Relaxed structures from a DFT study of Al on Si's site next to interstitial F in Si (Fd-3m)

They can include metastable forms, forms that only their symmetry keeps from distorting, and reference structures, such as a clean host or a free molecule. Many lattices were held, and may come from another functional. Learned potentials proposed many of the starting structures, and made any amorphous part.

A supercell with the defect (1 Al, 1 F and 215 Si atoms), relaxed in r2SCAN:
217
Lattice="16.3327 0 0 0 0 16.3327 0 -16.3327 0" pbc="T T T"
Si 0.68 -15.651 0.68
Si 6.127 -15.651 0.686
Si 11.563 -15.65 0.688
Si 3.403 -12.932 0.68
Si 8.845 -12.929 0.682
Si 14.288 -12.925 0.688
Si 0.683 -10.194 0.695
Si 6.125 -10.21 0.679
Si 11.568 -10.207 0.682
Si 3.406 -7.49 0.673
Si 8.848 -7.486 0.679
Si 14.29 -7.488 0.687
Si 0.681 -4.767 0.678
Si 6.128 -4.768 0.674
Si 11.571 -4.764 0.68
Si 3.405 -2.043 0.678
Si 8.836 -2.044 0.691
Si 14.29 -2.041 0.68
Si 4.763 -14.289 2.041
Si 10.206 -14.287 2.046
Si 15.652 -14.29 2.042
Si 2.043 -11.572 2.041
Si 7.486 -11.569 2.042
Si 12.927 -11.566 2.046
Si 4.765 -8.849 2.039
Si 10.208 -8.846 2.042
Si 15.649 -8.847 2.041
Si 2.045 -6.133 2.03
Si 7.489 -6.126 2.039
Si 12.929 -6.123 2.042
Si 4.772 -3.405 2.03
Si 10.211 -3.403 2.04
Si 15.653 -3.405 2.037
Si 2.044 -0.68 2.037
Si 7.49 -0.678 2.037
Si 12.929 -0.68 2.041
Si 3.403 -15.653 3.4
Si 8.841 -15.651 3.4
Si 14.29 -15.651 3.401
Si 0.68 -12.931 3.404
Si 6.124 -12.931 3.403
Si 11.568 -12.929 3.406
Si 3.406 -10.215 3.399
Si 8.848 -10.21 3.402
Si 14.29 -10.203 3.401
Si 0.688 -7.504 3.385
Si 6.13 -7.491 3.398
Si 11.57 -7.486 3.403
Si 3.416 -4.778 3.382
Si 8.854 -4.768 3.399
Si 14.291 -4.763 3.401
Si 0.684 -2.045 3.395
Si 6.147 -2.049 3.38
Si 11.569 -2.041 3.403
Si 15.65 -6.16 4.728
Si 2.058 -3.417 4.733
Si 4.806 -0.677 4.721
Si 2.039 -14.294 4.767
Si 7.486 -14.289 4.764
Si 12.931 -14.291 4.765
Si 4.764 -11.573 4.764
Si 10.209 -11.569 4.765
Si 15.651 -11.56 4.754
Si 2.045 -8.858 4.756
Si 7.489 -8.849 4.762
Si 12.929 -8.846 4.764
Si 4.771 -6.132 4.756
Si 10.213 -6.125 4.763
Si 7.498 -3.405 4.755
Si 12.933 -3.399 4.768
Si 10.199 -0.679 4.753
Si 15.656 -0.684 4.754
Si 3.479 -2.07 6.048
Si 0.672 -15.662 6.125
Si 6.127 -15.653 6.125
Si 11.557 -15.659 6.11
Si 3.4 -12.933 6.127
Si 8.848 -12.932 6.125
Si 14.299 -12.921 6.111
Si 0.681 -10.211 6.123
Si 6.128 -10.215 6.122
Si 11.571 -10.209 6.125
Si 3.416 -7.506 6.111
Si 8.854 -7.49 6.121
Si 14.291 -7.488 6.126
Si 0.708 -4.83 6.059
Si 6.146 -4.778 6.111
Si 11.571 -4.762 6.127
Si 8.849 -2.043 6.122
Si 14.297 -2.031 6.126
Si 15.655 -3.499 7.391
Si 2.15 -0.689 7.377
Si 4.76 -14.294 7.488
Si 10.208 -14.29 7.486
Si 15.641 -14.276 7.481
Si 2.039 -11.572 7.488
Si 7.486 -11.572 7.485
Si 12.93 -11.57 7.485
Si 4.771 -8.858 7.483
Si 15.652 -8.851 7.484
Si 10.211 -8.848 7.485
Si 2.056 -6.155 7.471
Si 7.497 -6.133 7.482
Si 12.933 -6.121 7.488
Si 4.795 -3.417 7.47
Si 10.21 -3.401 7.488
Si 7.49 -0.68 7.483
Si 12.911 -0.669 7.48
Si 0.998 -2.353 8.53
Si 8.847 -15.651 8.848
Si 14.165 -15.529 8.799
Si 6.124 -12.931 8.848
Si 3.404 -10.211 8.846
Si 8.833 -10.195 8.845
Si 14.289 -10.209 8.848
Si 0.684 -7.494 8.844
Si 6.143 -7.505 8.839
Si 11.569 -7.486 8.848
Si 3.47 -4.831 8.819
Si 8.849 -4.767 8.846
Si 6.132 -2.045 8.843
Si 3.401 -15.661 8.855
Si 0.676 -12.931 8.851
Si 11.52 -12.882 8.851
Si 14.296 -4.765 8.858
Si 11.568 -2.039 8.851
F 0.047 -1.342 9.491
Si 2.046 -14.276 10.219
Si 7.486 -14.29 10.208
Si 12.859 -14.22 10.212
Si 4.773 -11.56 10.209
Si 15.649 -11.568 10.211
Si 10.177 -11.537 10.214
Si 2.044 -8.851 10.208
Si 7.487 -8.848 10.211
Si 12.929 -8.847 10.208
Si 4.8 -6.161 10.21
Si 10.198 -6.135 10.21
Si 15.655 -6.135 10.205
Si 2.138 -3.501 10.204
Si 7.49 -3.405 10.207
Si 12.911 -3.41 10.219
Si 4.773 -0.684 10.204
Si 10.207 -0.677 10.211
Al 15.324 -0.351 10.536
Si 6.126 -15.651 11.57
Si 11.557 -15.644 11.579
Si 3.416 -12.921 11.562
Si 8.839 -12.925 11.572
Si 14.281 -12.916 11.58
Si 0.68 -10.209 11.571
Si 6.126 -10.203 11.57
Si 11.561 -10.199 11.574
Si 3.402 -7.488 11.569
Si 8.841 -7.488 11.57
Si 14.289 -7.488 11.571
Si 0.67 -4.765 11.564
Si 6.126 -4.763 11.569
Si 11.556 -4.779 11.564
Si 3.401 -2.032 11.562
Si 8.847 -2.041 11.57
Si 0.728 -15.528 11.696
Si 14.172 -2.095 11.688
Si 4.763 -14.291 12.929
Si 10.198 -14.285 12.936
Si 2.042 -11.57 12.93
Si 7.481 -11.566 12.933
Si 12.923 -11.557 12.937
Si 4.763 -8.846 12.931
Si 10.205 -8.841 12.934
Si 15.652 -8.847 12.931
Si 2.039 -6.122 12.927
Si 7.485 -6.123 12.931
Si 12.93 -6.124 12.93
Si 4.76 -3.399 12.927
Si 10.208 -3.402 12.931
Si 15.641 -3.409 12.949
Si 2.047 -0.669 12.948
Si 7.486 -0.68 12.931
Si 15.648 -14.219 13.002
Si 12.865 -0.68 12.995
Si 3.417 -15.659 14.303
Si 8.84 -15.65 14.297
Si 14.281 -15.644 14.304
Si 0.677 -12.881 14.341
Si 6.121 -12.929 14.292
Si 11.565 -12.927 14.295
Si 3.402 -10.209 14.289
Si 8.845 -10.207 14.292
Si 14.287 -10.199 14.299
Si 0.679 -7.486 14.292
Si 6.124 -7.486 14.29
Si 11.568 -7.482 14.293
Si 3.4 -4.762 14.289
Si 8.847 -4.764 14.29
Si 14.297 -4.779 14.304
Si 0.677 -2.039 14.292
Si 6.124 -2.041 14.291
Si 11.524 -2.038 14.337
Si 2.043 -8.848 15.649
Si 4.764 -6.125 15.647
Si 7.487 -3.403 15.649
Si 2.042 -14.29 15.652
Si 7.482 -14.287 15.654
Si 12.924 -14.285 15.662
Si 4.762 -11.569 15.652
Si 10.206 -11.567 15.654
Si 15.647 -11.537 15.684
Si 7.486 -8.846 15.652
Si 12.926 -8.841 15.655
Si 10.208 -6.122 15.652
Si 15.651 -6.135 15.662
Si 2.04 -3.4 15.65
Si 12.93 -3.402 15.652
Si 4.774 -0.679 15.661
Si 10.18 -0.676 15.68
Si 15.649 -0.677 15.653

A supercell with the defect (1 F and 216 Si atoms, charge +1), relaxed in r2SCAN:
217
Lattice="16.3327 0 0 0 0 16.3327 0 -16.3327 0" pbc="T T T"
Si 14.619 -2.37 0.352
Si 0.754 -4.837 0.644
Si 0.683 -15.666 0.686
Si 6.121 -15.65 0.681
Si 11.467 -15.548 0.687
Si 3.4 -12.932 0.681
Si 8.807 -12.891 0.679
Si 14.287 -12.916 0.684
Si 0.683 -10.21 0.68
Si 6.119 -10.203 0.678
Si 11.566 -10.205 0.681
Si 3.425 -7.508 0.671
Si 8.848 -7.484 0.681
Si 14.296 -7.496 0.675
Si 6.127 -4.766 0.68
Si 11.583 -4.766 0.688
Si 3.412 -2.047 0.675
Si 8.833 -2.038 0.686
F 13.605 -1.365 1.362
Si 4.761 -14.288 2.042
Si 15.639 -14.288 2.033
Si 2.04 -11.571 2.041
Si 12.925 -11.559 2.046
Si 4.77 -8.852 2.044
Si 15.655 -8.85 2.041
Si 10.206 -8.844 2.042
Si 2.081 -6.164 2.043
Si 7.488 -6.123 2.041
Si 12.934 -6.138 2.037
Si 15.755 -3.507 2.034
Si 4.767 -3.405 2.041
Si 10.206 -3.388 2.035
Si 2.055 -0.685 2.036
Si 7.476 -0.675 2.047
Si 10.135 -14.218 2.077
Si 7.464 -11.546 2.051
Si 12.6 -0.351 2.371
Si 3.404 -15.651 3.404
Si 8.813 -15.637 3.42
Si 0.678 -12.935 3.401
Si 6.111 -12.921 3.407
Si 11.552 -12.896 3.419
Si 3.398 -10.207 3.403
Si 8.837 -10.195 3.407
Si 14.29 -10.205 3.406
Si 0.679 -7.487 3.401
Si 6.123 -7.481 3.403
Si 11.567 -7.488 3.404
Si 3.403 -4.763 3.401
Si 8.851 -4.761 3.402
Si 14.283 -4.766 3.389
Si 0.682 -2.035 3.387
Si 6.121 -2.042 3.406
Si 14.285 -15.549 3.505
Si 11.464 -2.035 3.508
Si 2.039 -14.293 4.761
Si 7.462 -14.276 4.779
Si 12.895 -14.219 4.836
Si 4.755 -11.563 4.768
Si 15.65 -11.568 4.762
Si 10.192 -11.546 4.779
Si 2.039 -8.846 4.764
Si 7.48 -8.838 4.768
Si 12.929 -8.845 4.766
Si 4.763 -6.122 4.764
Si 10.209 -6.123 4.762
Si 15.65 -6.12 4.761
Si 2.037 -3.4 4.76
Si 7.484 -3.401 4.764
Si 12.936 -3.388 4.766
Si 4.761 -0.68 4.766
Si 15.637 -0.688 4.765
Si 10.133 -0.647 4.838
Si 0.677 -15.655 6.12
Si 6.111 -15.649 6.135
Si 3.396 -12.929 6.126
Si 8.838 -12.922 6.134
Si 0.68 -10.209 6.122
Si 6.121 -10.205 6.127
Si 11.564 -10.195 6.135
Si 3.403 -7.486 6.122
Si 8.845 -7.48 6.127
Si 14.29 -7.484 6.123
Si 0.678 -4.762 6.122
Si 6.125 -4.764 6.123
Si 11.569 -4.761 6.121
Si 3.4 -2.042 6.123
Si 14.286 -2.038 6.138
Si 11.551 -15.637 6.158
Si 14.292 -12.892 6.164
Si 8.806 -2.044 6.166
Si 4.755 -14.287 7.491
Si 10.192 -14.275 7.509
Si 15.65 -14.292 7.486
Si 2.039 -11.568 7.486
Si 7.48 -11.563 7.492
Si 12.921 -11.547 7.508
Si 4.762 -8.845 7.486
Si 10.203 -8.838 7.491
Si 15.652 -8.848 7.481
Si 2.043 -6.126 7.479
Si 7.485 -6.122 7.486
Si 12.93 -6.123 7.483
Si 4.765 -3.402 7.481
Si 10.208 -3.401 7.487
Si 15.653 -3.404 7.487
Si 2.04 -0.68 7.483
Si 7.463 -0.672 7.509
Si 12.925 -0.675 7.495
Si 3.398 -15.653 8.848
Si 0.681 -12.933 8.845
Si 3.403 -10.21 8.845
Si 0.685 -7.492 8.838
Si 6.126 -7.487 8.846
Si 11.568 -7.481 8.848
Si 3.408 -4.768 8.838
Si 8.848 -4.764 8.847
Si 14.291 -4.766 8.845
Si 0.683 -2.042 8.844
Si 8.836 -15.649 8.86
Si 14.29 -15.649 8.85
Si 6.121 -12.929 8.85
Si 11.564 -12.921 8.861
Si 8.845 -10.205 8.851
Si 14.294 -10.203 8.852
Si 6.119 -2.044 8.853
Si 11.566 -2.042 8.851
Si 2.04 -14.29 10.208
Si 7.481 -14.287 10.217
Si 12.93 -14.288 10.21
Si 4.763 -11.568 10.209
Si 10.204 -11.563 10.217
Si 15.653 -11.574 10.206
Si 12.927 -8.852 10.202
Si 2.043 -8.85 10.204
Si 7.486 -8.845 10.209
Si 4.767 -6.126 10.204
Si 10.208 -6.122 10.209
Si 15.657 -6.134 10.194
Si 2.052 -3.406 10.194
Si 7.49 -3.402 10.207
Si 12.931 -3.405 10.204
Si 4.769 -0.678 10.202
Si 10.206 -0.68 10.21
Si 15.655 -0.681 10.204
Si 14.3 -7.509 11.546
Si 0.696 -4.779 11.545
Si 3.425 -2.05 11.547
Si 0.68 -15.654 11.567
Si 6.124 -15.653 11.573
Si 11.568 -15.651 11.568
Si 3.403 -12.933 11.568
Si 8.845 -12.929 11.575
Si 14.291 -12.932 11.571
Si 0.685 -10.217 11.563
Si 6.126 -10.21 11.569
Si 11.569 -10.207 11.574
Si 3.409 -7.492 11.563
Si 8.85 -7.487 11.569
Si 6.134 -4.768 11.564
Si 11.57 -4.763 11.568
Si 8.849 -2.042 11.572
Si 14.297 -2.047 11.559
Si 4.764 -14.29 12.931
Si 10.21 -14.293 12.932
Si 15.652 -14.293 12.934
Si 2.044 -11.575 12.928
Si 7.486 -11.568 12.933
Si 12.931 -11.571 12.931
Si 15.657 -8.86 12.919
Si 4.768 -8.85 12.928
Si 10.208 -8.846 12.932
Si 12.928 -6.164 12.89
Si 2.051 -6.133 12.921
Si 7.492 -6.126 12.929
Si 4.777 -3.406 12.92
Si 10.211 -3.4 12.935
Si 15.67 -3.418 12.896
Si 2.082 -0.678 12.89
Si 7.489 -0.68 12.932
Si 12.935 -0.685 12.916
Si 14.327 -4.838 14.217
Si 0.754 -2.075 14.218
Si 3.404 -15.654 14.291
Si 8.852 -15.655 14.294
Si 14.285 -15.666 14.288
Si 0.679 -12.932 14.292
Si 6.126 -12.933 14.291
Si 11.571 -12.935 14.294
Si 3.408 -10.217 14.286
Si 8.849 -10.209 14.291
Si 14.292 -10.21 14.289
Si 0.697 -7.51 14.275
Si 6.134 -7.491 14.287
Si 11.57 -7.487 14.292
Si 3.426 -4.779 14.275
Si 8.849 -4.762 14.293
Si 6.127 -2.043 14.289
Si 11.584 -2.035 14.289
Si 12.937 -3.507 15.549
Si 15.756 -0.687 15.549
Si 2.052 -8.86 15.647
Si 12.931 -8.85 15.649
Si 15.67 -6.159 15.635
Si 4.778 -6.134 15.647
Si 2.076 -3.418 15.634
Si 4.768 -0.681 15.649
Si 2.038 -14.293 15.653
Si 7.485 -14.292 15.654
Si 12.939 -14.288 15.665
Si 4.766 -11.574 15.651
Si 10.209 -11.568 15.654
Si 15.654 -11.567 15.65
Si 7.491 -8.848 15.652
Si 10.211 -6.12 15.654
Si 7.485 -3.404 15.651
Si 10.207 -0.688 15.667
